Relaxed structures from a DFT study of these cases:
- the reaction pyrrole → NC4H4* + H* (by N-H scission, opening one of the surface's Si-O bonds) on amorphous SiO2 with 4.1 OH per nm²
- the reaction OH* + pyrrole → NC4H4* + H2O on amorphous SiO2 with 4.1 OH per nm²
- pyrrole adsorbed on amorphous SiO2 with 4.1 OH per nm²

They can include metastable forms and reference structures, such as a clean host or a free molecule. Learned potentials proposed many of the starting structures, and made any amorphous part.

A slab (C4H17NO60Si29), relaxed in r2SCAN+rVV10 with the first 34 atoms held:
111
Lattice="12.0481 0 0 -0.1842 12.0409 0 0 0 30" pbc="T T F"
H 6.495 8.504 6
H 1.397 2.37 6.221
H 5.891 4.253 6.189
H 11.44 11.547 6.236
O 0.269 11.59 6.618
O 0.771 2.226 6.933
O 8.161 3.645 7.092
H 10.634 4.226 7.212
Si 6.606 3.958 7.436
Si 6.571 8.685 7.449
Si 0.771 0.764 7.654
O 7.192 10.182 7.744
H 2.94 4.14 7.884
Si 9.444 3.98 8.027
O 5.941 2.668 8.148
O 7.549 7.546 8.092
O 5.076 8.57 8.086
O 2.237 0.405 8.21
O 6.488 5.182 8.481
O 9.145 0.083 8.704
O 11.695 0.874 8.784
O 9.067 5.368 8.81
O 3.884 10.753 8.875
O 9.703 2.679 8.951
Si 7.654 6.183 8.968
Si 7.948 10.878 9
Si 3.326 0.06 9.346
Si 10.2 1.178 9.301
Si 4.285 9.267 9.312
O 8.806 9.659 9.647
O 2.968 8.441 9.835
O 6.863 11.426 10.101
O 5.329 9.28 10.562
O 2.308 11.819 10.685
Si 3.011 4.289 9.331
O 2.984 5.883 9.48
O 4.471 1.166 9.663
Si 5.368 2.516 9.671
O 4.386 3.75 9.988
O 1.808 3.557 10.139
O 7.315 6.419 10.534
Si 2.84 7.024 10.583
O 6.534 2.624 10.81
O 10.36 1.097 10.903
Si 9.199 9.464 11.211
O 1.402 6.808 11.305
O 10.692 9.976 11.48
O 11.734 3.279 11.561
O 4.132 7.031 11.578
Si 1.303 3.309 11.661
O 8.996 7.954 11.71
Si 7.113 11.491 11.703
O 9.053 3.175 11.795
Si 10.463 2.359 11.923
Si 4.961 8.402 11.911
O 7.979 0.86 12.024
Si 7.615 2.431 12.011
Si 7.651 7.077 11.965
Si 2.012 0.279 12.141
O 8.187 10.36 12.102
O 1.947 1.914 12.23
O 0.337 11.774 12.37
O 6.407 7.998 12.49
O 1.72 4.578 12.61
O 5.874 11.332 12.73
Si 1.193 6.118 12.769
O 3.97 9.264 12.848
Si 11.442 10.547 12.789
O 7.932 6.039 13.162
O 0.258 9.3 13.338
O 2.769 11.63 13.272
O 10.754 1.804 13.41
O 11.74 6.126 13.389
O 7.131 2.743 13.522
O 1.989 7.172 13.733
O 10.365 11.181 13.855
Si 3.377 10.282 13.958
Si 10.303 0.655 14.441
Si 1.19 8.452 14.369
H 7.997 10.35 14.409
Si 5.963 11.277 14.383
H 2.437 3.121 14.712
Si 8.26 6.453 14.716
O 9.713 7.202 14.702
O 8.758 0.917 14.791
O 7.143 10.251 14.847
Si 7.401 1.845 14.877
Si 11.204 6.62 14.868
O 2.287 9.511 14.887
O 4.58 10.682 14.94
O 6.245 0.722 14.971
H 7.032 8.314 15.136
O 7.127 7.379 15.369
O 0.156 7.791 15.43
C 2.095 3.562 15.632
O 8.404 5.101 15.609
O 11.258 0.827 15.756
H 9.313 4.971 15.94
O 11.085 5.387 15.908
H 3.168 5.455 15.891
H 7.613 3.696 16.056
H 0.65 2.103 16.15
O 7.367 2.756 16.181
C 2.441 4.744 16.248
H 11.195 0.143 16.426
N 1.169 2.932 16.411
H 11.853 5.081 16.433
C 1.684 4.826 17.448
C 0.903 3.688 17.519
H 1.724 5.611 18.186
H 0.2 3.357 18.265

A slab (C4H17NO60Si29), relaxed in r2SCAN+rVV10 with the first 34 atoms held:
111
Lattice="12.0481 0 0 -0.1842 12.0409 0 0 0 30" pbc="T T F"
H 6.495 8.504 6
H 1.397 2.37 6.221
H 5.891 4.253 6.189
H 11.44 11.547 6.236
O 0.269 11.59 6.618
O 0.771 2.226 6.933
O 8.161 3.645 7.092
H 10.634 4.226 7.212
Si 6.606 3.958 7.436
Si 6.571 8.685 7.449
Si 0.771 0.764 7.654
O 7.192 10.182 7.744
H 2.94 4.14 7.884
Si 9.444 3.98 8.027
O 5.941 2.668 8.148
O 7.549 7.546 8.092
O 5.076 8.57 8.086
O 2.237 0.405 8.21
O 6.488 5.182 8.481
O 9.145 0.083 8.704
O 11.695 0.874 8.784
O 9.067 5.368 8.81
O 3.884 10.753 8.875
O 9.703 2.679 8.951
Si 7.654 6.183 8.968
Si 7.948 10.878 9
Si 3.326 0.06 9.346
Si 10.2 1.178 9.301
Si 4.285 9.267 9.312
O 8.806 9.659 9.647
O 2.968 8.441 9.835
O 6.863 11.426 10.101
O 5.329 9.28 10.562
O 2.308 11.819 10.685
Si 3.014 4.295 9.327
O 3.025 5.892 9.452
O 4.474 1.16 9.657
Si 5.362 2.512 9.665
O 4.378 3.74 9.992
O 1.795 3.603 10.142
O 7.325 6.421 10.537
Si 2.855 7.018 10.564
O 6.537 2.616 10.79
O 10.348 1.097 10.905
Si 9.2 9.475 11.215
O 1.402 6.789 11.254
O 10.683 10.005 11.505
O 11.728 3.279 11.559
O 4.134 7.026 11.575
Si 1.298 3.312 11.66
O 9.004 7.963 11.719
Si 7.103 11.487 11.704
O 9.039 3.176 11.785
Si 10.452 2.363 11.922
Si 4.961 8.399 11.911
Si 7.602 2.434 11.999
Si 7.661 7.082 11.966
Si 2.015 0.283 12.146
O 7.954 0.859 12.057
O 8.177 10.359 12.102
O 1.95 1.916 12.19
O 0.34 11.783 12.398
O 6.406 7.986 12.496
O 1.697 4.583 12.625
Si 1.177 6.13 12.722
O 5.859 11.303 12.719
Si 11.409 10.589 12.827
O 3.968 9.25 12.851
O 7.961 6.04 13.161
O 11.719 6.14 13.336
O 2.782 11.623 13.258
O 10.722 1.835 13.417
O 0.184 9.321 13.404
O 7.081 2.779 13.492
O 1.96 7.189 13.688
O 10.318 11.247 13.861
Si 3.371 10.278 13.956
Si 1.166 8.457 14.37
H 8.012 10.366 14.443
Si 5.954 11.258 14.37
Si 10.27 0.706 14.486
Si 8.276 6.395 14.726
Si 7.322 1.884 14.85
H 3.292 4.362 14.789
Si 11.238 6.566 14.849
O 9.735 7.121 14.792
O 6.219 0.716 14.927
O 8.739 1.069 14.854
H 0.986 2.908 14.874
O 2.277 9.503 14.876
O 7.146 10.26 14.854
O 4.58 10.656 14.941
H 7.025 8.228 15.179
C 1.889 2.738 15.443
C 3.049 3.484 15.364
O 7.139 7.295 15.408
O 0.18 7.724 15.435
O 8.416 5.008 15.577
O 11.193 0.725 15.809
O 11.207 5.255 15.822
H 9.321 4.851 15.893
H -0.028 4.76 15.984
O 7.095 2.82 16.136
H 7.493 3.713 16.05
N 3.982 2.883 16.16
C 2.15 1.643 16.314
H 4.949 3.159 16.253
H 11.136 1.465 16.416
H 1.474 0.846 16.576
C 3.453 1.762 16.734
H 4.049 1.136 17.376

A slab (C4H17NO60Si29), relaxed in r2SCAN+rVV10 with the first 34 atoms held:
111
Lattice="12.0481 0 0 -0.1842 12.0409 0 0 0 30" pbc="T T F"
H 6.495 8.504 6
H 1.397 2.37 6.221
H 5.891 4.253 6.189
H 11.44 11.547 6.236
O 0.269 11.59 6.618
O 0.771 2.226 6.933
O 8.161 3.645 7.092
H 10.634 4.226 7.212
Si 6.606 3.958 7.436
Si 6.571 8.685 7.449
Si 0.771 0.764 7.654
O 7.192 10.182 7.744
H 2.94 4.14 7.884
Si 9.444 3.98 8.027
O 5.941 2.668 8.148
O 7.549 7.546 8.092
O 5.076 8.57 8.086
O 2.237 0.405 8.21
O 6.488 5.182 8.481
O 9.145 0.083 8.704
O 11.695 0.874 8.784
O 9.067 5.368 8.81
O 3.884 10.753 8.875
O 9.703 2.679 8.951
Si 7.654 6.183 8.968
Si 7.948 10.878 9
Si 3.326 0.06 9.346
Si 10.2 1.178 9.301
Si 4.285 9.267 9.312
O 8.806 9.659 9.647
O 2.968 8.441 9.835
O 6.863 11.426 10.101
O 5.329 9.28 10.562
O 2.308 11.819 10.685
Si 3.014 4.293 9.33
O 3.019 5.889 9.459
O 4.472 1.163 9.662
Si 5.367 2.514 9.669
O 4.382 3.743 9.993
O 1.804 3.588 10.15
O 7.319 6.421 10.535
Si 2.853 7.019 10.57
O 6.532 2.622 10.807
O 10.352 1.096 10.903
Si 9.196 9.471 11.214
O 1.411 6.786 11.272
O 10.683 9.997 11.491
O 11.733 3.271 11.559
O 4.136 7.029 11.578
Si 1.3 3.313 11.669
O 9 7.959 11.714
Si 7.107 11.489 11.704
O 9.046 3.177 11.788
Si 10.456 2.358 11.924
Si 4.96 8.403 11.912
O 7.966 0.86 12.036
Si 7.61 2.433 12.009
Si 7.655 7.081 11.966
Si 2.008 0.282 12.139
O 8.177 10.358 12.103
O 1.963 1.917 12.214
O 0.332 11.787 12.376
O 6.406 7.996 12.493
O 1.706 4.577 12.63
Si 1.19 6.125 12.744
O 5.863 11.324 12.724
O 3.964 9.264 12.845
Si 11.422 10.573 12.806
O 7.94 6.042 13.163
O 11.725 6.153 13.333
O 2.766 11.637 13.273
O 10.73 1.82 13.414
O 0.226 9.319 13.36
O 7.111 2.756 13.515
O 1.975 7.191 13.701
O 10.349 11.212 13.866
Si 3.367 10.279 13.956
H 3.786 2.771 14.427
Si 1.17 8.455 14.363
Si 5.951 11.278 14.377
Si 10.296 0.686 14.472
H 8.002 10.386 14.453
Si 8.257 6.437 14.724
O 9.712 7.18 14.743
O 8.74 0.943 14.807
Si 11.206 6.592 14.832
O 6.213 0.735 14.941
Si 7.377 1.855 14.874
O 2.273 9.51 14.881
O 7.133 10.265 14.855
O 4.57 10.678 14.937
N 3.151 3.186 15.086
H 7.023 8.292 15.149
H 4.045 5.117 15.264
H 1.817 1.542 15.361
O 7.116 7.355 15.376
O 0.153 7.756 15.418
C 2.06 2.56 15.611
C 3.246 4.461 15.569
O 8.392 5.076 15.606
O 11.25 0.887 15.765
O 11.125 5.293 15.802
H 11.902 4.708 15.87
H 9.311 4.9 15.88
H 7.561 3.697 16.072
O 7.284 2.765 16.176
C 2.199 4.655 16.441
H 11.178 0.269 16.494
C 1.445 3.446 16.471
H 2.015 5.551 17.013
H 0.599 3.21 17.099

A slab (C4H17NO60Si29), relaxed in r2SCAN+rVV10 with the first 34 atoms held:
111
Lattice="12.0481 0 0 -0.1842 12.0409 0 0 0 30" pbc="T T F"
H 6.495 8.504 6
H 1.397 2.37 6.221
H 5.891 4.253 6.189
H 11.44 11.547 6.236
O 0.269 11.59 6.618
O 0.771 2.226 6.933
O 8.161 3.645 7.092
H 10.634 4.226 7.212
Si 6.606 3.958 7.436
Si 6.571 8.685 7.449
Si 0.771 0.764 7.654
O 7.192 10.182 7.744
H 2.94 4.14 7.884
Si 9.444 3.98 8.027
O 5.941 2.668 8.148
O 7.549 7.546 8.092
O 5.076 8.57 8.086
O 2.237 0.405 8.21
O 6.488 5.182 8.481
O 9.145 0.083 8.704
O 11.695 0.874 8.784
O 9.067 5.368 8.81
O 3.884 10.753 8.875
O 9.703 2.679 8.951
Si 7.654 6.183 8.968
Si 7.948 10.878 9
Si 3.326 0.06 9.346
Si 10.2 1.178 9.301
Si 4.285 9.267 9.312
O 8.806 9.659 9.647
O 2.968 8.441 9.835
O 6.863 11.426 10.101
O 5.329 9.28 10.562
O 2.308 11.819 10.685
Si 3.017 4.29 9.329
O 3.009 5.886 9.461
O 4.469 1.165 9.662
Si 5.369 2.514 9.67
O 4.386 3.746 9.991
O 1.811 3.574 10.147
O 7.317 6.418 10.534
Si 2.85 7.019 10.57
O 6.529 2.62 10.811
O 10.356 1.097 10.902
Si 9.197 9.468 11.215
O 1.404 6.786 11.271
O 11.731 3.279 11.548
O 10.685 9.988 11.499
O 4.133 7.027 11.576
Si 1.296 3.307 11.66
O 9 7.954 11.71
Si 7.11 11.488 11.706
O 9.043 3.18 11.776
Si 10.452 2.364 11.917
Si 4.962 8.4 11.909
O 7.969 0.859 12.035
Si 7.611 2.431 12.012
Si 7.655 7.078 11.966
Si 2.007 0.275 12.142
O 8.178 10.355 12.1
O 1.953 1.916 12.232
O 0.334 11.776 12.38
O 6.405 7.992 12.491
O 1.713 4.572 12.626
Si 1.181 6.121 12.738
O 5.866 11.321 12.727
O 3.964 9.259 12.841
Si 11.416 10.569 12.818
O 7.939 6.04 13.163
O 11.723 6.133 13.343
O 2.766 11.63 13.276
O 10.733 1.833 13.406
O 0.219 9.311 13.375
O 7.125 2.757 13.519
O 1.974 7.175 13.704
O 10.342 11.219 13.865
Si 3.374 10.274 13.955
Si 1.172 8.449 14.369
Si 5.961 11.275 14.38
Si 10.318 0.693 14.479
H 3.091 3.192 14.469
H 8.034 10.435 14.556
Si 8.256 6.442 14.722
O 9.719 7.17 14.733
O 8.763 0.963 14.818
Si 11.208 6.581 14.843
O 6.235 0.729 14.945
Si 7.391 1.857 14.879
O 2.286 9.495 14.878
O 7.137 10.258 14.863
O 4.577 10.676 14.934
H 7.049 8.316 15.146
N 2.598 3.287 15.341
O 7.126 7.375 15.368
O 0.171 7.731 15.427
O 8.382 5.085 15.611
H 2.792 5.391 15.618
H 2.097 1.241 15.673
O 11.271 0.772 15.773
O 11.123 5.294 15.829
H 9.289 4.92 15.923
H 11.725 1.596 15.987
C 2.008 2.258 16.017
C 2.377 4.467 15.986
H 7.549 3.702 16.074
H 11.943 4.867 16.141
O 7.282 2.768 16.181
C 1.387 2.789 17.128
C 1.623 4.193 17.11
H 0.876 2.229 17.895
H 1.341 4.906 17.869

A slab (C4H17NO60Si29), relaxed in r2SCAN+rVV10 with the first 34 atoms held:
111
Lattice="12.0481 0 0 -0.1842 12.0409 0 0 0 30" pbc="T T F"
H 6.495 8.504 6
H 1.397 2.37 6.221
H 5.891 4.253 6.189
H 11.44 11.547 6.236
O 0.269 11.59 6.618
O 0.771 2.226 6.933
O 8.161 3.645 7.092
H 10.634 4.226 7.212
Si 6.606 3.958 7.436
Si 6.571 8.685 7.449
Si 0.771 0.764 7.654
O 7.192 10.182 7.744
H 2.94 4.14 7.884
Si 9.444 3.98 8.027
O 5.941 2.668 8.148
O 7.549 7.546 8.092
O 5.076 8.57 8.086
O 2.237 0.405 8.21
O 6.488 5.182 8.481
O 9.145 0.083 8.704
O 11.695 0.874 8.784
O 9.067 5.368 8.81
O 3.884 10.753 8.875
O 9.703 2.679 8.951
Si 7.654 6.183 8.968
Si 7.948 10.878 9
Si 3.326 0.06 9.346
Si 10.2 1.178 9.301
Si 4.285 9.267 9.312
O 8.806 9.659 9.647
O 2.968 8.441 9.835
O 6.863 11.426 10.101
O 5.329 9.28 10.562
O 2.308 11.819 10.685
Si 3.008 4.295 9.33
O 3.003 5.891 9.465
O 4.472 1.164 9.661
Si 5.363 2.517 9.669
O 4.379 3.748 9.988
O 1.799 3.587 10.147
O 7.318 6.42 10.535
Si 2.844 7.022 10.577
O 6.525 2.63 10.813
O 10.341 1.089 10.902
Si 9.203 9.474 11.213
O 1.405 6.794 11.289
O 10.692 9.99 11.489
O 11.725 3.263 11.551
O 4.132 7.029 11.578
Si 1.292 3.313 11.665
O 8.997 7.962 11.718
Si 7.109 11.488 11.705
O 9.041 3.177 11.782
Si 10.448 2.352 11.92
Si 4.955 8.404 11.909
O 7.953 0.864 12.042
Si 7.605 2.438 12.012
Si 7.651 7.086 11.961
Si 2.016 0.29 12.14
O 8.19 10.367 12.101
O 1.959 1.924 12.217
O 0.335 11.801 12.36
O 6.401 7.995 12.494
O 1.678 4.578 12.631
O 5.871 11.308 12.729
Si 1.181 6.129 12.761
O 3.964 9.26 12.848
Si 11.444 10.576 12.794
O 7.93 6.044 13.163
O 0.271 9.331 13.331
O 2.772 11.633 13.267
O 10.716 1.813 13.411
O 11.712 6.164 13.359
O 7.125 2.766 13.525
O 1.965 7.191 13.718
O 10.381 11.21 13.865
Si 3.373 10.285 13.956
H 4.433 4.539 14.358
Si 1.185 8.473 14.368
Si 5.961 11.272 14.38
Si 10.303 0.668 14.475
H 8.035 10.438 14.561
Si 8.243 6.458 14.713
O 9.694 7.193 14.747
O 8.748 0.936 14.811
Si 11.203 6.645 14.846
O 6.232 0.725 14.945
Si 7.387 1.849 14.871
O 2.293 9.515 14.893
O 7.139 10.253 14.868
O 4.584 10.666 14.938
H 7.055 8.347 15.123
C 3.87 4.96 15.175
O 7.083 7.396 15.33
O 0.13 7.821 15.414
H 5.077 6.661 15.527
H 2.227 3.583 15.607
O 8.351 5.118 15.63
O 11.226 0.747 15.799
C 2.74 4.508 15.823
N 4.24 6.14 15.755
O 11.165 5.379 15.877
H 9.241 4.965 15.983
H 7.528 3.698 16.069
O 7.336 2.749 16.187
H -0.02 5.09 16.198
H 10.992 1.376 16.484
C 2.426 5.46 16.83
C 3.373 6.46 16.758
H 3.507 7.352 17.347
H 1.645 5.406 17.575

A slab (H12O60Si29), relaxed in r2SCAN+rVV10 with the first 34 atoms held:
101
Lattice="12.0481 0 0 -0.1842 12.0409 0 0 0 30" pbc="T T F"
H 6.495 8.504 6
H 1.397 2.37 6.221
H 5.891 4.253 6.189
H 11.44 11.547 6.236
O 0.269 11.59 6.618
O 0.771 2.226 6.933
O 8.161 3.645 7.092
H 10.634 4.226 7.212
Si 6.606 3.958 7.436
Si 6.571 8.685 7.449
Si 0.771 0.764 7.654
O 7.192 10.182 7.744
H 2.94 4.14 7.884
Si 9.444 3.98 8.027
O 5.941 2.668 8.148
O 7.549 7.546 8.092
O 5.076 8.57 8.086
O 2.237 0.405 8.21
O 6.488 5.182 8.481
O 9.145 0.083 8.704
O 11.695 0.874 8.784
O 9.067 5.368 8.81
O 3.884 10.753 8.875
O 9.703 2.679 8.951
Si 7.654 6.183 8.968
Si 7.948 10.878 9
Si 3.326 0.06 9.346
Si 10.2 1.178 9.301
Si 4.285 9.267 9.312
O 8.806 9.659 9.647
O 2.968 8.441 9.835
O 6.863 11.426 10.101
O 5.329 9.28 10.562
O 2.308 11.819 10.685
Si 3.01 4.296 9.331
O 3.007 5.892 9.458
O 4.472 1.164 9.662
Si 5.362 2.517 9.668
O 4.382 3.748 9.988
O 1.805 3.588 10.157
O 7.316 6.426 10.531
Si 2.849 7.019 10.574
O 6.525 2.625 10.813
O 10.334 1.086 10.903
Si 9.201 9.47 11.213
O 1.41 6.786 11.283
O 10.685 10.001 11.491
O 11.732 3.254 11.556
O 4.14 7.024 11.57
Si 1.3 3.312 11.675
O 8.999 7.961 11.714
Si 7.104 11.481 11.703
O 9.042 3.17 11.782
Si 10.453 2.348 11.922
Si 4.962 8.396 11.909
Si 7.606 2.438 12.007
Si 7.656 7.078 11.965
Si 2.013 0.285 12.14
O 7.934 0.859 12.071
O 8.189 10.368 12.106
O 1.96 1.917 12.223
O 0.332 11.798 12.372
O 6.409 7.999 12.493
O 1.688 4.574 12.643
O 5.857 11.286 12.714
Si 1.17 6.124 12.754
O 3.962 9.251 12.845
Si 11.437 10.571 12.8
O 7.937 6.023 13.144
O 11.709 6.169 13.341
O 0.258 9.323 13.333
O 2.76 11.62 13.272
O 10.711 1.802 13.41
O 7.134 2.771 13.531
O 1.971 7.174 13.718
O 10.387 11.214 13.885
Si 3.359 10.264 13.953
Si 1.166 8.447 14.364
H 7.991 10.305 14.42
Si 5.949 11.23 14.361
Si 10.314 0.678 14.496
Si 8.268 6.388 14.714
O 9.697 7.171 14.725
Si 7.383 1.813 14.827
O 6.234 0.694 14.92
O 8.764 0.961 14.864
Si 11.197 6.59 14.859
O 2.272 9.501 14.886
O 7.132 10.23 14.853
O 4.565 10.663 14.937
H 7.01 8.214 15.178
O 7.11 7.276 15.39
O 0.132 7.783 15.411
O 8.541 5.042 15.558
H 7.883 4.359 15.773
H -0.008 0.607 15.946
O 11.122 0.869 15.879
O 11.293 5.334 15.861
H 10.441 4.897 16.004
O 7.248 2.816 16.102
H 7.366 2.452 16.982

A slab (C4H15NO59Si29), relaxed in r2SCAN+rVV10 with the first 34 atoms held:
108
Lattice="12.0481 0 0 -0.1842 12.0409 0 0 0 30" pbc="T T F"
H 6.495 8.504 6
H 1.397 2.37 6.221
H 5.891 4.253 6.189
H 11.44 11.547 6.236
O 0.269 11.59 6.618
O 0.771 2.226 6.933
O 8.161 3.645 7.092
H 10.634 4.226 7.212
Si 6.606 3.958 7.436
Si 6.571 8.685 7.449
Si 0.771 0.764 7.654
O 7.192 10.182 7.744
H 2.94 4.14 7.884
Si 9.444 3.98 8.027
O 5.941 2.668 8.148
O 7.549 7.546 8.092
O 5.076 8.57 8.086
O 2.237 0.405 8.21
O 6.488 5.182 8.481
O 9.145 0.083 8.704
O 11.695 0.874 8.784
O 9.067 5.368 8.81
O 3.884 10.753 8.875
O 9.703 2.679 8.951
Si 7.654 6.183 8.968
Si 7.948 10.878 9
Si 3.326 0.06 9.346
Si 10.2 1.178 9.301
Si 4.285 9.267 9.312
O 8.806 9.659 9.647
O 2.968 8.441 9.835
O 6.863 11.426 10.101
O 5.329 9.28 10.562
O 2.308 11.819 10.685
Si 3.006 4.293 9.332
O 2.995 5.888 9.46
O 4.473 1.165 9.664
Si 5.364 2.519 9.674
O 4.38 3.75 9.987
O 1.803 3.578 10.157
O 7.314 6.424 10.531
Si 2.848 7.018 10.575
O 6.515 2.632 10.836
O 10.324 1.079 10.904
Si 9.208 9.471 11.21
O 1.413 6.788 11.293
O 10.699 9.986 11.484
O 11.727 3.242 11.559
O 4.145 7.019 11.563
Si 1.296 3.302 11.675
O 8.998 7.962 11.705
Si 7.103 11.474 11.702
O 9.037 3.159 11.798
Si 10.447 2.337 11.928
Si 4.958 8.397 11.906
Si 7.595 2.44 12.038
Si 7.652 7.088 11.959
Si 2.016 0.278 12.142
O 7.907 0.858 12.092
O 8.21 10.38 12.102
O 1.958 1.91 12.227
O 0.337 11.783 12.372
O 6.408 8.01 12.487
O 1.687 4.564 12.642
O 5.851 11.238 12.697
Si 1.174 6.115 12.759
O 3.942 9.238 12.838
Si 11.453 10.548 12.795
O 7.929 6.049 13.153
O 11.712 6.159 13.344
O 0.275 9.299 13.322
O 2.762 11.613 13.275
O 10.715 1.779 13.41
O 7.158 2.774 13.576
O 1.979 7.152 13.732
O 10.409 11.183 13.893
Si 3.356 10.253 13.953
Si 5.945 11.221 14.344
Si 1.173 8.43 14.368
Si 10.334 0.649 14.494
H 8.017 10.364 14.474
Si 8.247 6.478 14.708
O 9.698 7.219 14.684
Si 11.179 6.597 14.849
O 6.22 0.698 14.853
O 8.784 0.918 14.865
Si 7.412 1.779 14.853
O 2.272 9.491 14.893
O 7.14 10.244 14.857
O 4.571 10.642 14.93
H 7.037 8.348 15.169
O 7.107 7.401 15.362
O 0.132 7.771 15.413
O 8.433 5.139 15.591
O 11.148 0.849 15.873
O 11.216 5.338 15.851
H 12.019 0.469 15.988
H 10.347 4.952 16.037
H 5.431 3.619 16.092
H 7.74 4.921 16.235
N 7.318 2.628 16.348
C 6.287 3.468 16.731
H 9.162 2.03 17.264
C 8.264 2.619 17.359
C 6.586 3.99 17.966
C 7.838 3.446 18.364
H 5.969 4.677 18.523
H 8.366 3.644 19.282

A slab (C4H17NO60Si29), relaxed in r2SCAN+rVV10 with the first 34 atoms held:
111
Lattice="12.0481 0 0 -0.1842 12.0409 0 0 0 30" pbc="T T F"
H 6.495 8.504 6
H 1.397 2.37 6.221
H 5.891 4.253 6.189
H 11.44 11.547 6.236
O 0.269 11.59 6.618
O 0.771 2.226 6.933
O 8.161 3.645 7.092
H 10.634 4.226 7.212
Si 6.606 3.958 7.436
Si 6.571 8.685 7.449
Si 0.771 0.764 7.654
O 7.192 10.182 7.744
H 2.94 4.14 7.884
Si 9.444 3.98 8.027
O 5.941 2.668 8.148
O 7.549 7.546 8.092
O 5.076 8.57 8.086
O 2.237 0.405 8.21
O 6.488 5.182 8.481
O 9.145 0.083 8.704
O 11.695 0.874 8.784
O 9.067 5.368 8.81
O 3.884 10.753 8.875
O 9.703 2.679 8.951
Si 7.654 6.183 8.968
Si 7.948 10.878 9
Si 3.326 0.06 9.346
Si 10.2 1.178 9.301
Si 4.285 9.267 9.312
O 8.806 9.659 9.647
O 2.968 8.441 9.835
O 6.863 11.426 10.101
O 5.329 9.28 10.562
O 2.308 11.819 10.685
Si 3.019 4.297 9.329
O 3.013 5.893 9.462
O 4.469 1.165 9.659
Si 5.363 2.514 9.666
O 4.391 3.752 9.99
O 1.816 3.585 10.149
O 7.315 6.42 10.533
Si 2.842 7.021 10.575
O 6.53 2.608 10.802
O 10.346 1.095 10.902
Si 9.195 9.471 11.218
O 1.401 6.786 11.277
O 11.733 3.281 11.526
O 10.671 10.009 11.523
O 4.13 7.028 11.579
O 9.041 3.185 11.741
Si 1.301 3.318 11.665
O 8.996 7.957 11.712
Si 7.105 11.488 11.702
Si 10.454 2.377 11.898
Si 4.958 8.401 11.91
Si 7.618 2.435 11.991
Si 7.655 7.076 11.964
Si 2.004 0.283 12.141
O 7.96 0.857 12.066
O 8.168 10.353 12.104
O 1.951 1.919 12.216
O 0.325 11.798 12.381
O 6.401 7.984 12.496
O 1.695 4.581 12.631
O 5.854 11.31 12.71
Si 1.171 6.128 12.754
Si 11.406 10.6 12.837
O 3.971 9.258 12.853
O 7.936 6.027 13.154
O 2.763 11.625 13.266
O 10.71 1.866 13.396
O 11.714 6.151 13.357
O 0.205 9.35 13.405
O 7.147 2.785 13.5
H 4.668 5.112 13.63
O 1.96 7.201 13.701
O 10.331 11.274 13.882
Si 3.363 10.276 13.958
H 3.58 2.739 14.387
Si 1.156 8.46 14.383
H 8.018 10.379 14.448
Si 5.956 11.263 14.358
Si 10.327 0.747 14.493
C 4.563 4.684 14.614
Si 8.277 6.4 14.716
O 9.707 7.173 14.736
Si 7.375 1.879 14.845
O 7.145 10.259 14.843
O 6.257 0.723 14.908
O 8.8 1.1 14.919
Si 11.205 6.575 14.874
O 2.283 9.501 14.887
O 4.576 10.682 14.934
C 4.025 3.485 15.025
H 7.082 8.289 15.154
O 7.121 7.341 15.358
O 0.152 7.751 15.435
O 8.499 5.081 15.605
N 5.009 5.348 15.722
H 5.508 6.23 15.706
O 11.331 0.809 15.755
H 7.879 4.341 15.784
O 11.247 5.305 15.865
H 10.359 4.955 16.041
O 7.213 2.854 16.132
H 11.43 1.639 16.225
H 6.288 3.058 16.394
C 4.158 3.427 16.439
C 4.772 4.599 16.841
H 3.807 2.641 17.089
H 5.033 4.964 17.82
